Relaxed surfaces of Zr2ReW3 (R-3m)

Miller indices refer to the conventional cell with roughly a = 5.4 Å, c = 13.1 Å. A slab's termination, or an adsorbate's site, needn't be the most stable one. Unless it was free, the lattice is the bulk crystal's, which may come from another functional.

A (02-21) slab with ReZr10 beyond the crystal's formula (Re4W9Zr16), relaxed in r2SCAN:
29
Lattice="5.3824 0 0 -2.6912 8.8493 0 0 0 24.7545" pbc="T T F"
Zr 1.276 1.984 7.61
Zr 4.105 1.984 7.609
Zr 0 4.878 7.646
Zr 2.691 6.638 7.573
Zr 0 8.016 8.344
Re 2.691 4.054 8.904
Zr 2.691 8.819 9.9
W 2.691 1.635 10.045
W -1.355 6.015 10.078
W 1.355 6.015 10.078
Zr 0 3.212 10.358
Re 0 8.029 11.264
Zr 2.691 4.002 12.075
W 1.346 1.189 12.377
W 4.037 1.189 12.377
W 0 5.614 12.377
Zr 2.691 7.226 12.68
Re 0 3.199 13.49
Zr 0 8.016 14.397
W 0 0.744 14.71
W -1.355 5.213 14.676
W 1.355 5.212 14.677
Zr 2.691 2.409 14.855
Re 2.691 7.174 15.85
Zr 0 3.212 16.41
Zr 1.415 0.395 17.145
Zr 3.969 0.394 17.145
Zr 0 6.35 17.109
Zr 2.691 4.59 17.182

A (02-21) slab with ReW2Zr8 beyond the crystal's formula (Re4W11Zr14), relaxed in r2SCAN:
29
Lattice="5.3824 0 0 -2.6912 8.8493 0 0 0 24.7545" pbc="T T F"
Zr 1.169 1.8 7.499
Zr 2.733 6.603 7.567
Zr 0.008 4.794 7.662
W 3.984 2.108 7.943
Zr 0.052 8.065 8.299
Re 2.65 4.06 8.89
Zr 2.687 8.834 9.882
W 2.678 1.617 10.062
W -1.351 6.036 10.073
W 1.358 6.018 10.069
Zr -0.002 3.209 10.364
Re 0.005 8.02 11.255
Zr 2.685 4.007 12.083
W 1.346 1.189 12.377
W 4.037 1.189 12.377
W 0 5.614 12.377
Zr 2.697 7.221 12.672
Re -0.005 3.208 13.5
Zr 0.002 8.019 14.39
W 0.013 0.762 14.692
W -1.358 5.21 14.686
W 1.351 5.192 14.682
Zr 2.696 2.394 14.873
Re 2.732 7.168 15.865
Zr -0.052 3.163 16.456
W 4.09 0.27 16.812
Zr -0.008 6.434 17.093
Zr 2.65 4.625 17.188
Zr 1.522 0.578 17.255

A (02-21) slab with Zr10 beyond the crystal's formula (Re8W24Zr26), relaxed in r2SCAN:
58
Lattice="5.3824 0 0 0 17.6986 0 0 0 24.7545" pbc="T T F"
Zr 3.859 10.66 7.486
Zr 2.742 6.526 7.553
Zr 5.376 15.429 7.562
Zr 0.028 4.675 7.661
Zr 2.672 13.66 7.658
W 1.264 1.968 7.936
W 4.093 1.986 7.913
W 1.292 10.961 7.928
Zr 0.066 8.05 8.273
Zr 2.682 16.953 8.277
Re 2.702 4.033 8.89
Re 5.33 12.92 8.874
Zr 2.693 8.821 9.855
Zr 5.376 17.692 9.886
W 5.369 10.464 10.033
W 2.69 1.617 10.101
W 1.374 6.011 10.065
W 4.046 6.019 10.061
W 1.325 14.895 10.07
W 4.032 14.879 10.061
Zr 2.687 12.058 10.348
Zr 5.382 3.205 10.424
Re 0.007 8.016 11.224
Re 2.69 16.865 11.27
Zr 2.69 4.011 12.102
Zr 5.376 12.86 12.071
W 4.037 10.044 12.342
W 1.345 1.184 12.412
W 4.036 1.191 12.394
W 0 5.614 12.377
W 1.347 10.037 12.361
W 2.691 14.463 12.377
Zr 2.692 7.217 12.652
Zr 0.007 16.066 12.683
Re 5.376 3.212 13.53
Re 2.692 12.061 13.484
Zr 0.001 8.023 14.33
Zr 2.695 16.869 14.407
W 0.013 0.764 14.721
W 1.336 5.209 14.694
W 4.008 5.217 14.689
W 2.693 9.611 14.654
W 1.35 14.047 14.693
W 4.057 14.031 14.685
Zr 2.689 2.407 14.9
Zr 0.007 11.235 14.869
Re 2.681 7.194 15.864
Re 0.053 16.007 15.881
Zr 5.316 3.178 16.482
Zr 2.7 11.973 16.477
W 4.09 0.267 16.826
W 1.289 9.242 16.842
W 4.119 9.26 16.819
Zr 5.354 6.553 17.093
Zr 2.71 15.266 17.096
Zr 2.64 4.702 17.201
Zr 0.006 13.498 17.193
Zr 1.523 0.568 17.269
